Hf4Pt3Au (Pm)

This crystal was built from Hf4Pt3Pd (Pm; itself a constructed crystal) by replacing Pd by Au.

The geometry is from r2SCAN (our DFT code, 500 eV cutoff) under symmetry constraints. Values from the hybrid HSE06 (our DFT code), PBEsol (our DFT code) and the machine-learned potential SevenNet-0 follow a separate relaxation.

Computing times, on virtual CPUs of a shared AMD EPYC server
Method | k-points | One run
r2SCAN (our DFT code) | 7×8×6 | 3.8 min on 1 CPU
r2SCAN (VASP) | 7×8×6 | not given
PBEsol (our DFT code) | 7×8×6 | 2.5 min on 1 CPU
rMS-RPBEl (VASP) | 7×8×6 | not given
r2SCAN+rVV10 (our DFT code) | 7×8×6 | 2.1 min on 1 CPU
HSE06 (our DFT code) | 6×7×5 | 84 s on 8 CPUs
SevenNet-0 | n/a | under 1 s on 1 CPU
One run is the wall time to compute the 8-atom cell from scratch, at fixed geometry with those k-points, plus any analysis of its bands, orbitals and charges, which differs between methods.

HSE06 tends to make a metal's bands too wide and its moments too large, so a GGA is often nearer to measurement. The density of states is a broadened average over interpolated bands, and can be 20% or more from the value at the Fermi level itself.

data_Hf4Pt3Au
_symmetry_space_group_name_H-M 'Pm'
_symmetry_Int_Tables_number 6
_cell_length_a 5.462
_cell_length_b 4.298
_cell_length_c 6.808
_cell_angle_alpha 90
_cell_angle_beta 108.27
_cell_angle_gamma 90
loop_
_atom_site_label
_atom_site_fract_x
_atom_site_fract_y
_atom_site_fract_z
Au1 0.4658 0 0.865
Hf1 0.0062 0 0.0028
Hf2 0.9943 0 0.4972
Hf3 0.5699 0.5 0.6346
Hf4 0.5696 0.5 0.1501
Pt1 0.4647 0 0.3666
Pt2 0.0994 0.5 0.7744
Pt3 0.0953 0.5 0.2743

Property | r2SCAN | HSE06 | PBEsol | SevenNet-0
Formation energy (eV/atom) | −1.053 | −1.095 | −0.964 | −0.979
Volume per atom (Å³) | 18.97 | 18.97 | 18.61 | 19.21
Bulk modulus (GPa) | 182 | n/a | 184 | 148
Density of states at E_F (states/eV per atom) | 0.45 | 0.30 | 0.50 | n/a
Shear modulus (GPa) | 59 | n/a | 56 | 22
Debye temperature from elasticity (K) | 238 | n/a | 231 | 147
Highest phonon at Γ (cm⁻¹) | n/a | n/a | 165 | 130

It has no band gap in r2SCAN. It has none in HSE06 either.

At 0 K, PBEsol finds no imaginary vibration at the zone centre, though SevenNet-0 finds it unstable, with imaginary vibration in a supercell of 64 atoms (down to 29i cm⁻¹).